Relaxed structures: Fm-3m Cu(110) on P-1 In4Sn3O12(001)

8 cells of Cu(110) on 2 of In4Sn3O12(001), with [1-11] along [010]; the film is strained by +4.7% and +1.3% in the plane and −1.6% along its normal. The learned potential PET-MAD placed the film on the substrate, for up to three pairs of terminations. DFT then relaxed up to 6 Å on each side of the interface, with the rest of the substrate held and the rest of the film rigid, and the same atoms of each slab alone.

The interface (Cu80In32O96Sn24), relaxed in r2SCAN+rVV10:
232
Lattice="-1.011 6.1835 0 -12.3552 0 0 0 0 50.4" pbc="T T F"
O -8.247 0.141 7.152
O -2.07 0.141 7.152
Sn -8.162 1.909 7.897
Sn -1.984 1.909 7.897
O -10.046 2.599 7.926
O -3.868 2.599 7.926
O -7.559 3.777 8.047
O -1.381 3.777 8.047
In -9.957 4.721 8.328
In -3.779 4.721 8.328
O -11.799 5.727 8.707
O -5.621 5.727 8.707
In -11.055 1.475 9.491
In -4.878 1.475 9.491
O -7.025 1.602 9.532
O -0.847 1.602 9.532
Sn -12.955 4.452 9.889
Sn -6.777 4.452 9.889
O -8.795 5.099 10.057
O -2.618 5.099 10.057
O -11.161 3.542 10.152
O -4.983 3.542 10.152
O -9.461 1.539 11.009
O -3.283 1.539 11.009
O -11.831 0.039 11.118
O -5.654 0.039 11.118
Sn -7.656 0.647 11.244
Sn -1.478 0.647 11.244
O -7.441 3.483 11.642
O -1.264 3.483 11.642
In -9.606 3.615 11.698
In -3.429 3.615 11.698
O -9.839 5.556 12.492
O -3.661 5.556 12.492
In -10.676 0.572 12.797
In -4.499 0.572 12.797
O -7.05 1.214 13.131
O -0.872 1.214 13.131
O -10.948 2.712 13.062
O -4.77 2.712 13.062
Sn -12.858 3.192 13.571
Sn -6.68 3.192 13.571
O -12.632 5.202 13.95
O -6.454 5.202 13.95
O -8.615 3.563 14.196
O -2.437 3.563 14.196
In -8.811 5.768 14.385
In -2.633 5.768 14.385
O -9.643 0.825 14.704
O -3.465 0.825 14.704
Sn -9.952 2.673 15.511
Sn -3.774 2.673 15.511
O -12.04 2.927 15.457
O -5.862 2.927 15.457
In -11.936 5.586 15.993
In -5.759 5.586 15.993
O -6.827 0.025 16.174
O -0.65 0.025 16.174
O -10.047 4.69 16.17
O -3.869 4.69 16.17
O -10.704 1.329 17.067
O -4.527 1.329 17.067
O -8.496 2.848 17.071
O -2.318 2.848 17.071
In -6.606 1.951 17.248
In -0.429 1.951 17.248
Sn -8.591 4.865 17.73
Sn -2.413 4.865 17.73
O -12.68 4.611 17.784
O -6.503 4.611 17.784
O -7.889 0.529 18.537
O -1.711 0.529 18.537
In -9.732 1.77 18.856
In -3.554 1.77 18.856
O -9.928 3.975 19.045
O -3.75 3.975 19.045
O -12.088 2.336 19.291
O -5.911 2.336 19.291
Sn -11.863 4.346 19.67
Sn -5.685 4.346 19.67
O -10.482 0.14 20.11
O -4.304 0.14 20.11
O -7.595 4.826 20.179
O -1.417 4.826 20.179
In -6.855 0.782 20.444
In -0.678 0.782 20.444
O -8.716 1.979 20.756
O -2.539 1.979 20.756
In -8.939 3.92 21.526
In -2.761 3.92 21.526
O -11.113 4.09 21.59
O -4.935 4.09 21.59
Sn -9.871 0.665 22.036
Sn -3.694 0.665 22.036
O -11.879 1.328 22.138
O -5.701 1.328 22.138
O -9.05 6 22.184
O -2.873 6 22.184
O -7.41 3.953 23.135
O -1.232 3.953 23.135
O -9.748 2.441 23.181
O -3.57 2.441 23.181
Sn -11.755 3.104 23.284
Sn -5.578 3.104 23.284
O -11.525 5.862 23.729
O -5.347 5.862 23.729
In -7.521 6.032 23.793
In -1.343 6.032 23.793
O -6.732 1.79 24.563
O -0.555 1.79 24.563
In -8.593 2.986 24.875
In -2.416 2.986 24.875
O -8.865 5.126 25.14
O -2.688 5.126 25.14
O -11.144 3.628 25.209
O -4.967 3.628 25.209
Sn -10.777 5.618 25.618
Sn -4.603 5.619 25.629
O -9.528 1.432 26.032
O -3.354 1.432 26.044
O -12.702 5.971 26.292
O -6.53 5.991 26.26
In -11.897 1.992 26.426
In -5.713 2.008 26.446
O -7.574 3.24 26.803
O -1.408 3.209 26.813
Sn -7.877 5.102 27.533
Sn -1.738 5.062 27.544
O -9.944 5.335 27.478
O -3.812 5.379 27.551
In -8.839 1.818 28.103
In -2.7 1.753 28.142
O -0.792 0.898 28.227
O -6.975 0.952 28.213
O -10.904 2.4 28.212
O -4.734 2.42 28.254
O -12.687 5.114 29.118
O -6.541 5.265 29.124
O -2.552 3.704 29.205
O -8.692 3.755 29.198
In -10.68 4.47 29.244
In -4.566 4.496 29.355
Sn -11.573 1.041 29.646
Sn -5.524 1.192 29.751
O -9.607 0.509 29.894
O -3.575 0.59 30.109
O -5.64 3.122 30.634
O -11.437 3.022 30.67
In -1.123 3.737 30.782
In -7.71 4.395 30.935
O -6.74 0.495 31.216
O -0.451 0.745 31.156
Cu -8.932 0.151 31.836
Cu -3.499 0.602 32.148
Cu -10.461 3.84 32.343
Cu -7.208 2.012 32.428
Cu -5.562 4.18 32.37
Cu -11.629 1.595 32.509
Cu -1.657 5.518 32.479
Cu -2.842 3.079 32.552
Cu -5.862 0.062 33.358
Cu -8.201 4.04 33.466
Cu -11.626 5.735 33.547
Cu -9.441 1.849 33.585
Cu -12.865 3.516 33.556
Cu -1.616 1.208 33.683
Cu -4.884 2.353 33.667
Cu -3.732 4.989 33.684
Cu -9.303 6.035 34.542
Cu -3.803 0.61 34.8
Cu -7.169 2.131 34.813
Cu -10.54 3.777 34.77
Cu -5.978 4.427 34.774
Cu -11.693 1.486 34.856
Cu -2.717 3.02 34.93
Cu -1.515 5.375 34.884
Cu -6.083 0.212 35.925
Cu -9.419 1.799 36.031
Cu -12.785 3.386 36.036
Cu -8.281 4.114 35.966
Cu -11.591 5.693 36.029
Cu -1.604 1.067 36.098
Cu -4.946 2.559 36.086
Cu -3.776 4.907 36.112
Cu -10.521 3.738 37.24
Cu -9.338 6.049 37.174
Cu -3.87 0.64 37.26
Cu -11.683 1.426 37.275
Cu -7.187 2.176 37.26
Cu -2.682 2.972 37.316
Cu -6.047 4.505 37.25
Cu -1.503 5.296 37.295
Cu -6.1 0.257 38.513
Cu -1.593 1.03 38.513
Cu -9.442 1.803 38.513
Cu -4.935 2.576 38.513
Cu -12.783 3.349 38.513
Cu -8.276 4.122 38.513
Cu -3.769 4.894 38.513
Cu -11.618 5.668 38.513
Cu -3.846 0.644 39.732
Cu -11.694 1.417 39.732
Cu -7.188 2.19 39.732
Cu -2.681 2.963 39.732
Cu -10.529 3.736 39.732
Cu -6.022 4.509 39.732
Cu -1.516 5.282 39.732
Cu -9.364 6.055 39.732
Cu -6.096 0.262 40.938
Cu -1.589 1.035 40.938
Cu -9.438 1.808 40.938
Cu -4.931 2.581 40.938
Cu -12.779 3.354 40.938
Cu -8.273 4.127 40.938
Cu -3.766 4.9 40.938
Cu -11.614 5.673 40.938
Cu -3.845 0.646 42.236
Cu -11.693 1.419 42.236
Cu -7.186 2.192 42.236
Cu -2.679 2.965 42.236
Cu -10.528 3.737 42.236
Cu -6.021 4.51 42.236
Cu -1.514 5.283 42.236
Cu -9.362 6.056 42.236
Cu -6.1 0.258 43.318
Cu -1.593 1.03 43.318
Cu -9.441 1.803 43.318
Cu -4.934 2.576 43.318
Cu -12.783 3.349 43.318
Cu -8.276 4.122 43.318
Cu -3.769 4.895 43.318
Cu -11.617 5.668 43.318

The strained slab of Fm-3m Cu(110) alone (Cu80), relaxed in r2SCAN+rVV10:
80
Lattice="-1.011 6.1835 0 -12.3552 0 0 0 0 24" pbc="T T F"
Cu -3.863 0.647 6.551
Cu -11.711 1.42 6.551
Cu -7.205 2.193 6.551
Cu -2.698 2.966 6.551
Cu -10.546 3.739 6.551
Cu -6.039 4.512 6.551
Cu -1.532 5.285 6.551
Cu -9.381 6.058 6.551
Cu -6.116 0.261 7.628
Cu -1.609 1.034 7.628
Cu -9.458 1.807 7.628
Cu -4.951 2.58 7.628
Cu -12.799 3.353 7.628
Cu -8.293 4.126 7.628
Cu -3.786 4.899 7.628
Cu -11.634 5.672 7.628
Cu -3.863 0.648 8.933
Cu -11.711 1.421 8.933
Cu -7.205 2.193 8.933
Cu -2.698 2.966 8.933
Cu -10.546 3.739 8.933
Cu -6.039 4.512 8.933
Cu -1.532 5.285 8.933
Cu -9.381 6.058 8.933
Cu -6.117 0.26 10.136
Cu -1.61 1.033 10.136
Cu -9.459 1.806 10.136
Cu -4.952 2.579 10.136
Cu -12.8 3.352 10.136
Cu -8.293 4.125 10.136
Cu -3.786 4.898 10.136
Cu -11.635 5.671 10.136
Cu -3.864 0.646 11.37
Cu -11.712 1.419 11.37
Cu -7.206 2.192 11.37
Cu -2.699 2.965 11.37
Cu -10.547 3.738 11.37
Cu -6.04 4.511 11.37
Cu -1.534 5.284 11.37
Cu -9.382 6.057 11.37
Cu -6.118 0.259 12.613
Cu -1.611 1.032 12.613
Cu -9.459 1.805 12.613
Cu -4.953 2.578 12.613
Cu -12.801 3.351 12.613
Cu -8.294 4.124 12.613
Cu -3.787 4.897 12.613
Cu -11.636 5.67 12.613
Cu -3.864 0.647 13.832
Cu -11.712 1.42 13.832
Cu -7.205 2.192 13.832
Cu -2.699 2.966 13.832
Cu -10.547 3.738 13.832
Cu -6.04 4.511 13.832
Cu -1.533 5.284 13.832
Cu -9.382 6.057 13.832
Cu -6.114 0.264 15.038
Cu -1.607 1.037 15.038
Cu -9.456 1.81 15.038
Cu -4.949 2.583 15.038
Cu -12.797 3.356 15.038
Cu -8.29 4.129 15.038
Cu -3.783 4.902 15.038
Cu -11.632 5.675 15.038
Cu -3.862 0.648 16.335
Cu -11.711 1.421 16.335
Cu -7.204 2.194 16.335
Cu -2.697 2.967 16.335
Cu -10.546 3.74 16.335
Cu -6.039 4.513 16.335
Cu -1.532 5.286 16.335
Cu -9.38 6.059 16.335
Cu -6.117 0.26 17.418
Cu -1.611 1.033 17.418
Cu -9.459 1.806 17.418
Cu -4.952 2.579 17.418
Cu -12.801 3.352 17.418
Cu -8.294 4.125 17.418
Cu -3.787 4.898 17.418
Cu -11.635 5.671 17.418

The interface (Cu80In32O96Sn24), relaxed in r2SCAN+rVV10:
232
Lattice="-1.011 6.1835 0 -12.3552 0 0 0 0 50.4" pbc="T T F"
O -7.908 5.146 7.345
O -1.73 5.146 7.345
O -10.549 0.513 7.6
O -4.371 0.513 7.6
In -9.637 5.996 7.733
In -3.459 5.996 7.733
O -8.449 2.102 8.146
O -2.271 2.102 8.146
Sn -10.434 2.302 8.521
Sn -4.256 2.302 8.521
O -10.886 4.237 8.672
O -4.708 4.237 8.672
In -12.871 5.463 8.962
In -6.693 5.463 8.962
O -11.987 1.51 9.542
O -5.81 1.51 9.542
O -9.058 6.157 9.815
O -2.88 6.157 9.815
Sn -7.702 1.959 10.06
Sn -1.524 1.959 10.06
O -7.365 3.924 10.414
O -1.188 3.924 10.414
O -9.685 2.463 10.521
O -3.507 2.463 10.521
In -10.014 4.613 10.816
In -3.836 4.613 10.816
O -11.844 5.729 11.031
O -5.666 5.729 11.031
In -11.041 1.469 11.883
In -4.863 1.469 11.883
O -7.017 1.75 11.993
O -0.84 1.75 11.993
Sn -12.975 4.428 12.355
Sn -6.798 4.428 12.355
O -11.133 3.585 12.521
O -4.955 3.585 12.521
O -8.795 5.096 12.475
O -2.617 5.096 12.475
O -11.831 0.026 13.518
O -5.653 0.026 13.518
O -9.492 1.538 13.472
O -3.315 1.538 13.472
Sn -7.66 0.689 13.62
Sn -1.483 0.689 13.62
O -7.43 3.447 14.066
O -1.252 3.447 14.066
In -9.604 3.617 14.13
In -3.426 3.617 14.13
O -9.826 5.559 14.9
O -3.649 5.559 14.9
In -10.676 0.572 15.212
In -4.499 0.572 15.212
O -7.05 1.214 15.546
O -0.872 1.214 15.546
O -10.948 2.712 15.477
O -4.77 2.712 15.477
Sn -12.858 3.192 15.986
Sn -6.68 3.192 15.986
O -12.632 5.202 16.365
O -6.454 5.202 16.365
O -8.615 3.563 16.611
O -2.437 3.563 16.611
In -8.811 5.768 16.8
In -2.633 5.768 16.8
O -9.643 0.825 17.119
O -3.465 0.825 17.119
Sn -9.952 2.673 17.926
Sn -3.774 2.673 17.926
O -12.04 2.927 17.872
O -5.862 2.927 17.872
In -11.936 5.586 18.408
In -5.759 5.586 18.408
O -6.827 0.025 18.589
O -0.65 0.025 18.589
O -10.047 4.69 18.585
O -3.869 4.69 18.585
O -10.704 1.329 19.482
O -4.527 1.329 19.482
O -8.496 2.848 19.486
O -2.318 2.848 19.486
In -6.606 1.951 19.663
In -0.429 1.951 19.663
Sn -8.591 4.865 20.145
Sn -2.413 4.865 20.145
O -12.68 4.611 20.199
O -6.503 4.611 20.199
O -7.889 0.529 20.952
O -1.711 0.529 20.952
In -9.732 1.77 21.271
In -3.554 1.77 21.271
O -9.928 3.975 21.46
O -3.75 3.975 21.46
O -12.088 2.336 21.706
O -5.911 2.336 21.706
Sn -11.863 4.346 22.085
Sn -5.685 4.346 22.085
O -10.482 0.14 22.525
O -4.304 0.14 22.525
O -7.595 4.826 22.594
O -1.417 4.826 22.594
In -6.855 0.782 22.859
In -0.678 0.782 22.859
O -8.716 1.979 23.171
O -2.539 1.979 23.171
In -8.939 3.92 23.941
In -2.761 3.92 23.941
O -11.113 4.09 24.005
O -4.935 4.09 24.005
Sn -9.871 0.665 24.451
Sn -3.694 0.665 24.451
O -11.879 1.328 24.553
O -5.701 1.328 24.553
O -9.05 6 24.599
O -2.873 6 24.599
O -1.222 3.981 25.543
O -9.76 2.459 25.576
O -3.56 2.452 25.584
O -7.406 3.94 25.557
Sn -11.762 3.114 25.704
Sn -5.553 3.109 25.699
O -11.518 5.829 26.115
O -5.338 5.837 26.123
In -7.488 6.025 26.196
In -1.345 6.084 26.213
O -6.691 1.77 26.981
O -0.526 1.841 27.019
In -8.546 2.952 27.221
In -2.382 3.039 27.254
O -2.722 5.15 27.472
O -4.973 3.634 27.636
O -8.818 5.109 27.634
O -11.158 3.65 27.657
Sn -10.818 5.608 28.037
Sn -4.559 5.595 28.066
O -9.594 1.442 28.272
O -3.426 1.449 28.308
O -6.465 5.914 28.647
O -12.735 6.042 28.647
In -5.641 1.992 28.884
In -11.824 2.092 28.991
O -7.61 3.13 29.182
O -1.542 3.353 29.222
Sn -7.962 5.051 29.758
O -10.013 5.526 29.933
Sn -1.554 5.243 30.13
O -3.638 5.615 30.062
In -8.726 1.528 30.232
In -2.7 1.816 30.258
O -6.782 0.899 30.49
O -0.656 1.221 30.573
O -4.62 2.569 30.665
O -10.532 2.38 30.788
Cu -5.809 1.522 32.108
Cu -9.368 3.401 32.122
Cu -4.812 3.841 32.108
Cu -3.706 6.013 32.133
Cu -10.628 0.926 32.2
Cu -1.106 2.253 32.245
Cu -12.557 4.679 32.23
Cu -8.026 5.464 32.299
Cu -8.199 1.292 33.318
Cu -3.552 1.901 33.302
Cu -7.022 3.509 33.294
Cu -2.436 4.171 33.273
Cu -0.34 0.316 33.44
Cu -10.374 5.24 33.374
Cu -5.807 5.784 33.371
Cu -11.438 2.86 33.49
Cu -5.877 1.596 34.533
Cu -4.705 3.879 34.536
Cu -10.419 0.874 34.62
Cu -1.36 2.347 34.618
Cu -9.215 3.227 34.583
Cu -3.553 6.176 34.558
Cu -12.561 4.691 34.66
Cu -8.07 5.517 34.653
Cu -8.146 1.257 35.818
Cu -3.623 1.972 35.808
Cu -6.95 3.548 35.801
Cu -2.467 4.299 35.803
Cu -5.797 5.855 35.835
Cu -0.291 0.443 35.864
Cu -11.469 2.779 35.893
Cu -10.309 5.109 35.853
Cu -2.54 0.06 37.036
Cu -5.881 1.615 37.027
Cu -9.206 3.169 37.05
Cu -4.704 3.92 37.025
Cu -10.379 0.843 37.063
Cu -1.383 2.387 37.06
Cu -12.569 4.707 37.081
Cu -8.048 5.485 37.066
Cu -0.281 0.455 38.306
Cu -8.13 1.228 38.306
Cu -3.623 2 38.306
Cu -11.471 2.773 38.306
Cu -6.965 3.546 38.306
Cu -2.458 4.319 38.306
Cu -10.306 5.092 38.306
Cu -5.799 5.865 38.306
Cu -2.534 0.069 39.526
Cu -10.383 0.842 39.526
Cu -5.876 1.615 39.526
Cu -1.369 2.388 39.526
Cu -9.217 3.161 39.526
Cu -4.711 3.934 39.526
Cu -12.559 4.707 39.526
Cu -8.052 5.479 39.526
Cu -0.278 0.46 40.732
Cu -8.126 1.232 40.732
Cu -3.619 2.006 40.732
Cu -11.467 2.778 40.732
Cu -6.961 3.551 40.732
Cu -2.454 4.324 40.732
Cu -10.302 5.097 40.732
Cu -5.795 5.87 40.732
Cu -2.533 0.07 42.029
Cu -10.381 0.843 42.029
Cu -5.874 1.616 42.029
Cu -1.368 2.389 42.029
Cu -9.216 3.162 42.029
Cu -4.709 3.935 42.029
Cu -12.558 4.708 42.029
Cu -8.051 5.481 42.029
Cu -0.281 0.455 43.111
Cu -8.13 1.228 43.111
Cu -3.623 2.001 43.111
Cu -11.471 2.774 43.111
Cu -6.964 3.547 43.111
Cu -2.457 4.32 43.111
Cu -10.306 5.093 43.111
Cu -5.799 5.866 43.111

The interface (Cu80In32O96Sn24), relaxed in r2SCAN+rVV10:
232
Lattice="-1.011 6.1835 0 -12.3552 0 0 0 0 50.4" pbc="T T F"
O -12.134 0.258 7.296
O -5.957 0.258 7.296
O -9.467 1.635 7.427
O -3.29 1.635 7.427
Sn -7.613 1.059 7.831
Sn -1.435 1.059 7.831
O -7.353 3.173 8.027
O -1.175 3.173 8.027
In -9.416 3.551 8.335
In -3.239 3.551 8.335
O -9.763 5.561 8.637
O -3.585 5.561 8.637
In -10.771 0.534 8.871
In -4.594 0.534 8.871
O -10.947 2.676 9.429
O -4.769 2.676 9.429
O -7.054 1.22 9.799
O -0.876 1.22 9.799
Sn -12.81 3.22 9.959
Sn -6.633 3.22 9.959
O -12.556 5.202 10.197
O -6.379 5.202 10.197
O -8.636 3.621 10.518
O -2.459 3.621 10.518
In -8.941 5.779 10.777
In -2.764 5.779 10.777
O -9.719 0.814 10.966
O -3.541 0.814 10.966
Sn -9.963 2.646 11.837
Sn -3.785 2.646 11.837
O -12.031 3.021 11.849
O -5.853 3.021 11.849
In -11.96 5.579 12.278
In -5.782 5.579 12.278
O -6.827 0.025 12.495
O -0.65 0.025 12.495
O -10.047 4.69 12.491
O -3.869 4.69 12.491
O -10.704 1.329 13.388
O -4.527 1.329 13.388
O -8.496 2.848 13.392
O -2.318 2.848 13.392
In -6.606 1.951 13.569
In -0.429 1.951 13.569
O -12.68 4.611 14.105
O -6.503 4.611 14.105
Sn -8.591 4.865 14.051
Sn -2.413 4.865 14.051
O -7.889 0.529 14.857
O -1.711 0.529 14.857
In -9.732 1.77 15.177
In -3.554 1.77 15.177
O -9.928 3.975 15.366
O -3.75 3.975 15.366
O -12.088 2.336 15.612
O -5.911 2.336 15.612
Sn -11.863 4.346 15.99
Sn -5.685 4.346 15.99
O -10.482 0.14 16.43
O -4.304 0.14 16.43
O -7.595 4.826 16.5
O -1.417 4.826 16.5
In -6.855 0.782 16.765
In -0.678 0.782 16.765
O -8.716 1.979 17.077
O -2.539 1.979 17.077
In -8.939 3.92 17.847
In -2.761 3.92 17.847
O -11.113 4.09 17.911
O -4.935 4.09 17.911
Sn -9.871 0.665 18.357
Sn -3.694 0.665 18.357
O -11.879 1.328 18.459
O -5.701 1.328 18.459
O -9.05 6 18.505
O -2.873 6 18.505
O -9.748 2.441 19.502
O -3.57 2.441 19.502
O -7.41 3.953 19.456
O -1.232 3.953 19.456
Sn -11.755 3.104 19.604
Sn -5.578 3.104 19.604
O -11.525 5.862 20.05
O -5.347 5.862 20.05
In -7.521 6.032 20.114
In -1.343 6.032 20.114
O -6.732 1.79 20.884
O -0.555 1.79 20.884
In -8.593 2.986 21.196
In -2.416 2.986 21.196
O -11.144 3.628 21.53
O -4.967 3.628 21.53
O -8.865 5.126 21.461
O -2.688 5.126 21.461
Sn -10.775 5.607 21.97
Sn -4.597 5.607 21.97
O -9.538 1.433 22.349
O -3.36 1.433 22.349
O -12.71 5.978 22.595
O -6.532 5.978 22.595
In -11.895 1.999 22.784
In -5.717 1.999 22.784
O -7.56 3.239 23.103
O -1.382 3.239 23.103
Sn -7.869 5.087 23.91
Sn -1.692 5.087 23.91
O -9.957 5.342 23.856
O -3.78 5.342 23.856
In -8.843 1.818 24.392
In -2.665 1.818 24.392
O -6.953 0.921 24.569
O -0.776 0.921 24.569
O -10.922 2.44 24.573
O -4.745 2.44 24.573
O -6.389 5.22 25.443
O -8.626 3.753 25.454
O -2.423 3.753 25.472
O -12.58 5.257 25.463
In -10.687 4.373 25.671
In -4.469 4.381 25.673
Sn -11.68 1.133 26.107
Sn -5.471 1.081 26.086
O -9.605 0.78 26.166
O -3.42 0.816 26.198
O -5.692 2.9 26.981
O -11.896 2.964 27.02
In -7.516 4.165 27.168
In -1.381 4.269 27.226
O -6.747 0.145 27.446
O -0.662 0.252 27.356
O -3.829 4.802 27.735
O -9.988 4.74 27.753
Sn -8.761 0.532 28.027
Sn -2.522 0.589 28.093
O -8.434 2.553 28.22
O -2.329 2.629 28.307
O -10.614 1.012 28.714
O -4.39 0.98 28.746
In -10.746 3.176 28.939
In -4.584 3.151 28.872
O -6.578 4.202 29.184
O -13.038 4.542 29.232
O -7.896 0.575 29.91
In -6.823 6.158 29.866
O -1.657 0.778 30.078
Sn -7.628 2.633 30.119
In -11.862 0.243 30.25
Sn -1.62 2.979 30.222
O -11.961 2.509 30.537
O -3.504 3.726 30.634
O -5.788 2.091 30.691
O -9.327 3.465 30.719
Cu -3.68 5.074 32.098
Cu -1.591 1.088 32.186
Cu -4.663 2.795 32.176
Cu -12.398 3.54 32.239
Cu -8.235 4.571 32.171
Cu -9.446 2.12 32.262
Cu -11.378 5.897 32.308
Cu -5.928 0.58 32.356
Cu -2.431 3.149 33.327
Cu -5.917 4.764 33.301
Cu -1.308 5.436 33.258
Cu -8.217 0.24 33.432
Cu -3.689 0.824 33.405
Cu -11.579 1.562 33.427
Cu -7.094 2.528 33.384
Cu -10.341 4.034 33.528
Cu -3.59 5.095 34.544
Cu -1.427 1.217 34.6
Cu -4.774 2.812 34.582
Cu -12.611 3.565 34.642
Cu -8.114 4.429 34.631
Cu -5.944 0.536 34.705
Cu -9.308 2.064 34.669
Cu -11.455 5.902 34.709
Cu -2.52 3.181 35.836
Cu -5.841 4.748 35.832
Cu -1.367 5.501 35.82
Cu -8.193 0.124 35.9
Cu -3.675 0.875 35.869
Cu -11.547 1.648 35.883
Cu -7.038 2.456 35.864
Cu -10.365 3.982 35.93
Cu -5.932 0.499 37.106
Cu -1.434 1.262 37.072
Cu -9.281 2.043 37.105
Cu -4.775 2.815 37.071
Cu -12.638 3.587 37.093
Cu -8.102 4.365 37.09
Cu -3.602 5.12 37.053
Cu -11.472 5.907 37.121
Cu -8.194 0.107 38.342
Cu -3.687 0.88 38.342
Cu -11.536 1.653 38.342
Cu -7.029 2.426 38.342
Cu -2.522 3.199 38.342
Cu -10.37 3.972 38.342
Cu -5.864 4.745 38.342
Cu -1.357 5.518 38.342
Cu -5.94 0.494 39.561
Cu -1.433 1.267 39.561
Cu -9.282 2.04 39.561
Cu -4.775 2.813 39.561
Cu -12.623 3.586 39.561
Cu -8.116 4.359 39.561
Cu -3.61 5.132 39.561
Cu -11.458 5.905 39.561
Cu -8.19 0.112 40.767
Cu -3.684 0.885 40.767
Cu -11.532 1.658 40.767
Cu -7.025 2.431 40.767
Cu -2.518 3.204 40.767
Cu -10.367 3.977 40.767
Cu -5.86 4.75 40.767
Cu -1.353 5.523 40.767
Cu -5.939 0.496 42.064
Cu -1.432 1.269 42.064
Cu -9.28 2.042 42.064
Cu -4.773 2.815 42.064
Cu -12.622 3.588 42.064
Cu -8.115 4.361 42.064
Cu -3.608 5.134 42.064
Cu -11.457 5.907 42.064
Cu -8.194 0.108 43.147
Cu -3.687 0.881 43.147
Cu -11.535 1.654 43.147
Cu -7.029 2.427 43.147
Cu -2.522 3.2 43.147
Cu -10.37 3.973 43.147
Cu -5.863 4.745 43.147
Cu -1.356 5.518 43.147
